Relaxed structures from a DFT study of H2S adsorbed on fluorinated monoclinic ZrO2(-111), with 18.0 F per nm²

They can include metastable forms and reference structures, such as a clean host or a free molecule. Learned potentials proposed many of the starting structures, and made any amorphous part.

A slab (F48H2O48SZr36), relaxed in r2SCAN+rVV10 with the first 48 atoms held:
135
Lattice="11.9703 0 0 -4.9808 11.1149 0 0 0 28" pbc="T T F"
F 9.416 1.998 5.005
F 3.769 5.708 5.004
F -1.879 9.416 5
F 6.556 1.361 5.582
F 0.907 5.067 5.582
F 7.224 8.771 5.582
F 2.499 2.95 5.812
F 8.819 6.657 5.812
F 3.168 10.36 5.813
F -0.054 2.424 5.918
F 6.268 6.127 5.92
F 0.618 9.832 5.919
F 1.662 0.015 6.116
F 7.983 3.722 6.116
F 2.332 7.427 6.116
F 10.669 0.321 6.457
F 5.018 4.027 6.457
F -0.633 7.733 6.457
Zr 9.733 2.516 6.792
Zr 4.082 6.221 6.792
Zr -1.568 9.925 6.79
O 4.276 0.652 6.855
O -1.375 4.358 6.854
O 4.945 8.062 6.856
Zr 6.382 0.217 7.083
Zr 0.731 3.923 7.081
Zr 7.05 7.628 7.082
Zr 3.832 2.529 7.253
Zr -1.818 6.235 7.253
Zr 4.502 9.94 7.253
F 8.421 0.907 7.529
F 2.77 4.612 7.528
F -2.88 8.319 7.529
Zr 0.495 0.382 7.725
Zr 6.815 4.087 7.724
Zr 1.165 7.793 7.724
F 1.828 2.098 7.913
F 8.149 5.802 7.914
F 2.499 9.507 7.915
O 5.924 2.207 7.965
O 0.273 5.912 7.965
O 6.593 9.617 7.966
O -0.662 2.122 8.224
O 5.658 5.827 8.225
O 0.008 9.533 8.225
O 8.57 3.279 8.473
O 2.92 6.984 8.473
O -2.73 10.69 8.473
O 3.852 2.961 9.2
O -1.797 6.674 9.193
O 4.522 10.375 9.211
O 6.666 0.248 9.538
O 1.008 3.945 9.514
O 7.322 7.655 9.518
O 0.221 0.29 9.844
O 6.549 3.991 9.841
O 0.894 7.702 9.84
Zr 5.544 2.029 10.146
Zr -0.087 5.723 10.122
Zr 6.22 9.437 10.153
O 4.246 0.465 10.306
Zr -0.28 2.366 10.334
O -1.404 4.169 10.291
Zr 6.035 6.068 10.326
O 4.922 7.87 10.323
Zr 0.392 9.784 10.343
Zr 8.615 3.546 10.527
O 4.068 5.442 10.541
Zr 2.953 7.238 10.539
Zr -2.693 10.95 10.544
O 9.72 1.736 10.57
O -1.569 9.148 10.576
Zr -2.874 7.587 10.74
Zr 8.443 0.162 10.775
Zr 2.788 3.88 10.762
O 1.784 1.906 11.028
O 8.095 5.613 11.031
O 2.455 9.313 11.039
O 7.325 1.961 11.399
O 1.664 5.659 11.368
O -3.971 9.369 11.368
O 4.498 2.951 11.697
O -1.18 6.622 11.671
O 5.137 10.322 11.735
O -0.244 2.67 12.389
O 6.049 6.284 12.401
O 0.454 10.111 12.405
O 8.957 3.779 12.649
O 3.302 7.441 12.638
O 2.64 0.074 12.671
O 2.391 3.701 12.908
O -3.246 7.39 12.886
F 0.818 7.542 12.944
F 0.166 0.125 12.951
O 3.086 11.09 12.956
Zr 1.497 1.832 13.125
Zr 7.817 5.528 13.139
Zr 2.179 9.216 13.134
F 6.488 3.777 13.166
F -0.106 5.001 13.357
F 6.281 8.658 13.367
F 5.548 1.382 13.467
Zr -1.171 7.067 13.616
Zr 7.691 1.986 13.654
Zr 4.434 3.385 13.711
Zr 5.212 10.766 13.73
Zr 1.94 5.719 13.771
Zr -3.64 9.39 13.769
O 9.754 1.558 13.907
O -1.526 8.966 13.924
O 4.016 5.296 14.012
Zr -1.403 3.415 14.109
Zr 4.909 7.095 14.082
Zr -0.719 10.832 14.125
F 4.015 9.169 14.307
F 3.236 1.847 14.434
F -2.358 5.561 14.421
F 0.324 2.166 14.75
F 6.684 5.965 14.76
F 1.063 9.641 14.768
F 8.441 3.423 14.964
F 2.685 7.23 14.952
F 6.732 10.289 15.032
F -2.787 10.796 15.019
F 0.17 6.67 15.058
F 7.298 1.069 15.276
F 5.417 3.183 15.349
F 1.775 4.556 15.271
F 8.269 8.197 15.265
F 4.595 0.193 15.92
F -1.07 3.893 15.903
F 5.198 7.625 15.893
S 4.533 10.983 16.616
H 3.249 10.603 16.714
H 5.009 9.751 16.878

A slab (F48H2O48SZr36), relaxed in r2SCAN+rVV10 with the first 48 atoms held:
135
Lattice="11.9703 0 0 -4.9808 11.1149 0 0 0 28" pbc="T T F"
F 9.416 1.998 5.005
F 3.769 5.708 5.004
F -1.879 9.416 5
F 6.556 1.361 5.582
F 0.907 5.067 5.582
F 7.224 8.771 5.582
F 2.499 2.95 5.812
F 8.819 6.657 5.812
F 3.168 10.36 5.813
F -0.054 2.424 5.918
F 6.268 6.127 5.92
F 0.618 9.832 5.919
F 1.662 0.015 6.116
F 7.983 3.722 6.116
F 2.332 7.427 6.116
F 10.669 0.321 6.457
F 5.018 4.027 6.457
F -0.633 7.733 6.457
Zr 9.733 2.516 6.792
Zr 4.082 6.221 6.792
Zr -1.568 9.925 6.79
O 4.276 0.652 6.855
O -1.375 4.358 6.854
O 4.945 8.062 6.856
Zr 6.382 0.217 7.083
Zr 0.731 3.923 7.081
Zr 7.05 7.628 7.082
Zr 3.832 2.529 7.253
Zr -1.818 6.235 7.253
Zr 4.502 9.94 7.253
F 8.421 0.907 7.529
F 2.77 4.612 7.528
F -2.88 8.319 7.529
Zr 0.495 0.382 7.725
Zr 6.815 4.087 7.724
Zr 1.165 7.793 7.724
F 1.828 2.098 7.913
F 8.149 5.802 7.914
F 2.499 9.507 7.915
O 5.924 2.207 7.965
O 0.273 5.912 7.965
O 6.593 9.617 7.966
O -0.662 2.122 8.224
O 5.658 5.827 8.225
O 0.008 9.533 8.225
O 8.57 3.279 8.473
O 2.92 6.984 8.473
O -2.73 10.69 8.473
O 3.853 2.961 9.196
O -1.798 6.675 9.194
O 4.522 10.375 9.213
O 6.666 0.244 9.533
O 1.004 3.944 9.505
O 7.32 7.661 9.52
O 0.222 0.289 9.843
O 6.545 3.989 9.839
O 0.894 7.702 9.838
Zr 5.557 2.019 10.129
Zr -0.092 5.724 10.121
Zr 6.216 9.439 10.155
O 4.251 0.463 10.309
Zr -0.283 2.364 10.331
O -1.403 4.168 10.293
Zr 6.036 6.07 10.331
O 4.919 7.872 10.323
Zr 0.392 9.777 10.34
Zr 8.611 3.545 10.534
Zr 2.953 7.24 10.541
Zr -2.692 10.95 10.543
O 9.723 1.739 10.568
O 4.07 5.439 10.553
O -1.575 9.149 10.566
Zr 2.772 3.883 10.742
Zr -2.877 7.588 10.741
Zr 8.441 0.169 10.785
O 1.782 1.908 11.028
O 8.093 5.617 11.023
O 2.458 9.309 11.04
O 7.329 1.956 11.391
O 1.663 5.659 11.359
O -3.973 9.373 11.376
O 4.477 2.94 11.674
O -1.174 6.628 11.674
O 5.138 10.335 11.742
O -0.239 2.663 12.392
O 6.057 6.313 12.402
O 0.433 10.055 12.4
O 8.982 3.81 12.644
O 2.651 0.083 12.666
O 3.307 7.439 12.655
O 2.402 3.706 12.895
O -3.242 7.388 12.885
O 3.064 11.091 12.944
F 0.165 0.132 12.96
F 6.495 3.808 12.971
F 0.837 7.514 12.963
Zr 1.511 1.832 13.132
Zr 7.826 5.532 13.139
Zr 2.181 9.218 13.137
F 5.533 1.308 13.354
F -0.094 4.996 13.363
F 6.261 8.662 13.357
Zr 4.48 3.374 13.63
Zr -1.16 7.064 13.622
Zr 7.6 1.989 13.718
Zr 5.194 10.786 13.733
Zr 1.957 5.699 13.781
Zr -3.663 9.385 13.769
O 9.703 1.573 13.9
O 4.049 5.255 14.032
O -1.552 8.954 13.95
Zr -1.415 3.406 14.073
Zr 4.914 7.091 14.091
Zr -0.727 10.807 14.112
F 4.003 9.199 14.347
F 3.28 1.882 14.43
F -2.345 5.561 14.434
F 0.324 2.152 14.745
F 6.671 5.9 14.758
F 1.03 9.599 14.759
F 8.383 3.441 14.95
F 2.736 7.172 14.982
F 6.713 10.273 15.024
F -2.808 10.821 15.001
F 5.773 3.007 15.088
F 0.175 6.659 15.07
F 7.332 0.91 15.265
F 1.763 4.533 15.274
F 8.23 8.186 15.259
F 4.604 0.222 15.891
F -1.155 3.783 15.912
F 5.256 7.642 15.876
S 4.489 11.046 16.678
H 9.35 1.258 16.845
H 5.753 11.03 17.133

A slab (F48H2O48SZr36), relaxed in r2SCAN+rVV10 with the first 48 atoms held:
135
Lattice="11.9703 0 0 -4.9808 11.1149 0 0 0 28" pbc="T T F"
F 9.416 1.998 5.005
F 3.769 5.708 5.004
F -1.879 9.416 5
F 6.556 1.361 5.582
F 0.907 5.067 5.582
F 7.224 8.771 5.582
F 2.499 2.95 5.812
F 8.819 6.657 5.812
F 3.168 10.36 5.813
F -0.054 2.424 5.918
F 6.268 6.127 5.92
F 0.618 9.832 5.919
F 1.662 0.015 6.116
F 7.983 3.722 6.116
F 2.332 7.427 6.116
F 10.669 0.321 6.457
F 5.018 4.027 6.457
F -0.633 7.733 6.457
Zr 9.733 2.516 6.792
Zr 4.082 6.221 6.792
Zr -1.568 9.925 6.79
O 4.276 0.652 6.855
O -1.375 4.358 6.854
O 4.945 8.062 6.856
Zr 6.382 0.217 7.083
Zr 0.731 3.923 7.081
Zr 7.05 7.628 7.082
Zr 3.832 2.529 7.253
Zr -1.818 6.235 7.253
Zr 4.502 9.94 7.253
F 8.421 0.907 7.529
F 2.77 4.612 7.528
F -2.88 8.319 7.529
Zr 0.495 0.382 7.725
Zr 6.815 4.087 7.724
Zr 1.165 7.793 7.724
F 1.828 2.098 7.913
F 8.149 5.802 7.914
F 2.499 9.507 7.915
O 5.924 2.207 7.965
O 0.273 5.912 7.965
O 6.593 9.617 7.966
O -0.662 2.122 8.224
O 5.658 5.827 8.225
O 0.008 9.533 8.225
O 8.57 3.279 8.473
O 2.92 6.984 8.473
O -2.73 10.69 8.473
O 3.853 2.961 9.196
O -1.798 6.675 9.194
O 4.522 10.375 9.213
O 6.666 0.244 9.532
O 1.004 3.944 9.505
O 7.32 7.661 9.52
O 0.222 0.289 9.843
O 6.545 3.989 9.839
O 0.894 7.702 9.838
Zr 5.557 2.019 10.129
Zr -0.092 5.724 10.121
Zr 6.215 9.439 10.155
O 4.251 0.463 10.309
Zr -0.283 2.364 10.332
O -1.403 4.168 10.293
Zr 6.036 6.07 10.331
O 4.919 7.872 10.324
Zr 0.392 9.777 10.34
Zr 8.61 3.545 10.534
Zr 2.953 7.239 10.541
Zr -2.692 10.95 10.543
O 9.723 1.739 10.568
O 4.07 5.439 10.553
O -1.575 9.148 10.566
Zr 2.772 3.883 10.742
Zr -2.877 7.588 10.742
Zr 8.44 0.169 10.785
O 1.782 1.909 11.028
O 8.093 5.617 11.023
O 2.458 9.309 11.04
O 7.328 1.956 11.391
O 1.663 5.659 11.358
O -3.973 9.373 11.376
O 4.477 2.94 11.674
O -1.173 6.628 11.674
O 5.137 10.336 11.743
O -0.239 2.662 12.392
O 6.057 6.314 12.402
O 0.432 10.054 12.4
O 8.982 3.809 12.643
O 2.651 0.083 12.666
O 3.307 7.439 12.655
O 2.402 3.706 12.895
O -3.242 7.388 12.886
O 3.064 11.091 12.944
F 0.165 0.132 12.959
F 6.495 3.808 12.97
F 0.837 7.514 12.963
Zr 1.511 1.832 13.132
Zr 7.826 5.532 13.14
Zr 2.18 9.219 13.137
F 5.533 1.307 13.354
F -0.093 4.996 13.363
F 6.261 8.663 13.358
Zr 4.48 3.374 13.63
Zr -1.159 7.064 13.621
Zr 7.6 1.99 13.72
Zr 5.194 10.786 13.733
Zr 1.957 5.699 13.782
Zr -3.663 9.385 13.77
O 9.702 1.573 13.905
O 4.05 5.255 14.032
O -1.552 8.954 13.952
Zr -1.415 3.407 14.072
Zr 4.914 7.091 14.092
Zr -0.727 10.807 14.113
F 4.003 9.198 14.345
F 3.28 1.882 14.43
F -2.344 5.561 14.433
F 0.326 2.154 14.745
F 6.671 5.901 14.759
F 1.031 9.601 14.759
F 8.381 3.444 14.949
F 2.737 7.172 14.983
F 6.714 10.276 15.024
F -2.807 10.822 15.001
F 5.774 3.006 15.088
F 0.176 6.659 15.07
F 7.333 0.912 15.266
F 1.765 4.533 15.275
F 8.228 8.187 15.259
F 4.604 0.222 15.892
F -1.155 3.786 15.911
F 5.256 7.644 15.876
S 4.48 11.034 16.68
H 9.354 1.247 16.85
H 5.742 11.001 17.141

A slab (F48H2O48SZr36), relaxed in r2SCAN+rVV10 with the first 48 atoms held:
135
Lattice="11.9703 0 0 -4.9808 11.1149 0 0 0 28" pbc="T T F"
F 9.416 1.998 5.005
F 3.769 5.708 5.004
F -1.879 9.416 5
F 6.556 1.361 5.582
F 0.907 5.067 5.582
F 7.224 8.771 5.582
F 2.499 2.95 5.812
F 8.819 6.657 5.812
F 3.168 10.36 5.813
F -0.054 2.424 5.918
F 6.268 6.127 5.92
F 0.618 9.832 5.919
F 1.662 0.015 6.116
F 7.983 3.722 6.116
F 2.332 7.427 6.116
F 10.669 0.321 6.457
F 5.018 4.027 6.457
F -0.633 7.733 6.457
Zr 9.733 2.516 6.792
Zr 4.082 6.221 6.792
Zr -1.568 9.925 6.79
O 4.276 0.652 6.855
O -1.375 4.358 6.854
O 4.945 8.062 6.856
Zr 6.382 0.217 7.083
Zr 0.731 3.923 7.081
Zr 7.05 7.628 7.082
Zr 3.832 2.529 7.253
Zr -1.818 6.235 7.253
Zr 4.502 9.94 7.253
F 8.421 0.907 7.529
F 2.77 4.612 7.528
F -2.88 8.319 7.529
Zr 0.495 0.382 7.725
Zr 6.815 4.087 7.724
Zr 1.165 7.793 7.724
F 1.828 2.098 7.913
F 8.149 5.802 7.914
F 2.499 9.507 7.915
O 5.924 2.207 7.965
O 0.273 5.912 7.965
O 6.593 9.617 7.966
O -0.662 2.122 8.224
O 5.658 5.827 8.225
O 0.008 9.533 8.225
O 8.57 3.279 8.473
O 2.92 6.984 8.473
O -2.73 10.69 8.473
O 3.851 2.962 9.2
O -1.797 6.674 9.194
O 4.522 10.373 9.212
O 6.666 0.248 9.537
O 1.008 3.946 9.514
O 7.322 7.656 9.518
O 0.221 0.289 9.843
O 6.548 3.99 9.84
O 0.894 7.702 9.84
Zr 5.544 2.028 10.144
Zr -0.087 5.724 10.122
Zr 6.221 9.436 10.153
O 4.247 0.464 10.305
Zr -0.281 2.366 10.332
O -1.404 4.169 10.292
Zr 6.034 6.068 10.328
O 4.923 7.871 10.324
Zr 0.393 9.782 10.344
Zr 8.614 3.545 10.525
O 4.067 5.443 10.544
Zr 2.953 7.242 10.542
Zr -2.692 10.949 10.544
O 9.719 1.737 10.568
O -1.569 9.147 10.576
Zr -2.874 7.585 10.741
Zr 8.441 0.16 10.774
Zr 2.787 3.881 10.76
O 1.783 1.907 11.026
O 8.095 5.612 11.029
O 2.454 9.313 11.042
O 7.324 1.959 11.397
O 1.664 5.662 11.371
O -3.971 9.368 11.371
O 4.493 2.949 11.694
O -1.179 6.622 11.673
O 5.141 10.328 11.735
O -0.244 2.668 12.387
O 6.047 6.278 12.402
O 0.453 10.107 12.405
O 8.957 3.782 12.648
O 3.306 7.453 12.643
O 2.643 0.078 12.667
O 2.39 3.703 12.906
O -3.248 7.383 12.886
F 0.818 7.538 12.95
O 3.084 11.087 12.949
F 0.167 0.125 12.959
Zr 1.501 1.83 13.124
F 6.485 3.776 13.14
Zr 7.813 5.525 13.14
Zr 2.178 9.218 13.147
F -0.106 4.998 13.359
F 6.271 8.65 13.352
F 5.541 1.375 13.456
Zr -1.174 7.068 13.618
Zr 7.674 1.981 13.651
Zr 4.436 3.386 13.703
Zr 5.208 10.772 13.725
Zr 1.94 5.718 13.773
Zr -3.651 9.383 13.766
O 9.744 1.565 13.89
O -1.538 8.965 13.924
O 4.013 5.294 14.02
Zr -1.408 3.415 14.091
Zr 4.907 7.098 14.09
Zr -0.724 10.828 14.124
F 4.013 9.192 14.336
F 3.236 1.853 14.435
F -2.352 5.55 14.425
F 0.323 2.163 14.745
F 6.681 5.952 14.761
F 1.039 9.628 14.766
F 8.41 3.417 14.958
F 2.683 7.231 14.951
F 6.713 10.26 15.026
F -2.807 10.802 15.01
F 0.16 6.666 15.063
F 7.302 1.028 15.26
F 5.452 3.167 15.324
F 1.758 4.555 15.271
F 8.263 8.187 15.26
F 4.578 0.196 15.918
F -1.131 3.808 15.921
F 5.206 7.626 15.89
S 4.421 11.03 16.643
H 9.335 1.244 16.826
H 5.673 10.945 17.125

A slab (F48H2O48SZr36), relaxed in r2SCAN+rVV10 with the first 48 atoms held:
135
Lattice="11.9703 0 0 -4.9808 11.1149 0 0 0 28" pbc="T T F"
F 9.416 1.998 5.005
F 3.769 5.708 5.004
F -1.879 9.416 5
F 6.556 1.361 5.582
F 0.907 5.067 5.582
F 7.224 8.771 5.582
F 2.499 2.95 5.812
F 8.819 6.657 5.812
F 3.168 10.36 5.813
F -0.054 2.424 5.918
F 6.268 6.127 5.92
F 0.618 9.832 5.919
F 1.662 0.015 6.116
F 7.983 3.722 6.116
F 2.332 7.427 6.116
F 10.669 0.321 6.457
F 5.018 4.027 6.457
F -0.633 7.733 6.457
Zr 9.733 2.516 6.792
Zr 4.082 6.221 6.792
Zr -1.568 9.925 6.79
O 4.276 0.652 6.855
O -1.375 4.358 6.854
O 4.945 8.062 6.856
Zr 6.382 0.217 7.083
Zr 0.731 3.923 7.081
Zr 7.05 7.628 7.082
Zr 3.832 2.529 7.253
Zr -1.818 6.235 7.253
Zr 4.502 9.94 7.253
F 8.421 0.907 7.529
F 2.77 4.612 7.528
F -2.88 8.319 7.529
Zr 0.495 0.382 7.725
Zr 6.815 4.087 7.724
Zr 1.165 7.793 7.724
F 1.828 2.098 7.913
F 8.149 5.802 7.914
F 2.499 9.507 7.915
O 5.924 2.207 7.965
O 0.273 5.912 7.965
O 6.593 9.617 7.966
O -0.662 2.122 8.224
O 5.658 5.827 8.225
O 0.008 9.533 8.225
O 8.57 3.279 8.473
O 2.92 6.984 8.473
O -2.73 10.69 8.473
O 3.853 2.969 9.193
O -1.799 6.67 9.211
O 4.521 10.371 9.201
O 6.658 0.24 9.514
O 1.002 3.95 9.517
O 7.335 7.659 9.539
O 0.229 0.286 9.841
O 6.545 3.997 9.84
O 0.891 7.7 9.843
Zr 5.563 2.018 10.123
Zr 6.213 9.44 10.147
Zr -0.1 5.731 10.151
O 4.246 0.464 10.292
Zr -0.286 2.363 10.326
O -1.398 4.165 10.322
Zr 6.042 6.079 10.344
O 4.915 7.875 10.306
Zr 0.39 9.776 10.335
O 9.718 1.737 10.54
Zr 8.603 3.534 10.539
Zr 2.957 7.245 10.545
Zr -2.686 10.955 10.527
O 4.081 5.443 10.576
O -1.581 9.146 10.571
Zr 2.776 3.882 10.739
Zr 8.439 0.175 10.763
Zr -2.859 7.571 10.775
O 1.775 1.908 11.03
O 8.106 5.609 11.039
O 2.453 9.316 11.028
O 7.314 1.954 11.369
O 1.678 5.665 11.366
O -3.977 9.371 11.4
O 4.47 2.918 11.67
O -1.182 6.617 11.735
O 5.168 10.363 11.698
O -0.273 2.575 12.4
O 6.104 6.408 12.405
O 0.424 10.08 12.39
O 2.634 0.073 12.65
O 8.952 3.736 12.636
O 3.309 7.484 12.67
O 2.404 3.685 12.885
F 6.466 3.838 12.943
O 3.06 11.111 12.91
O -3.235 7.385 12.958
F 0.836 7.535 12.952
Zr 1.497 1.823 13.138
Zr 7.828 5.51 13.137
Zr 2.165 9.241 13.125
F 0.168 0.072 13.177
F 5.543 1.297 13.357
F -0.036 4.951 13.367
F 6.215 8.795 13.47
Zr 4.477 3.363 13.616
Zr -1.107 7.06 13.728
Zr -3.607 9.396 13.651
Zr 5.101 10.795 13.715
Zr 7.588 2.016 13.772
Zr 2.01 5.686 13.77
O 4.124 5.262 13.925
O -1.545 8.967 13.906
O 9.662 1.593 14.017
Zr -1.411 3.388 14.08
Zr 4.93 7.129 14.126
Zr -0.734 10.825 14.113
F -2.303 5.463 14.304
F 3.291 1.856 14.421
F 3.902 9.256 14.435
F 0.367 2.261 14.76
F 6.711 5.942 14.768
F 0.992 9.576 14.75
F 8.325 3.535 14.947
F 0.41 6.583 15.032
F 2.861 7.093 15.019
F -2.852 10.83 14.965
F 5.817 2.967 15.057
F 7.423 0.855 15.273
F 1.951 4.492 15.266
F 7.96 8.491 15.277
F 6.07 10.6 15.361
F 4.586 0.195 15.903
F -1.125 3.915 15.892
F 5.262 7.602 15.922
S -1.799 7.278 16.617
H -3.086 6.906 16.701
H -1.333 6.046 16.898
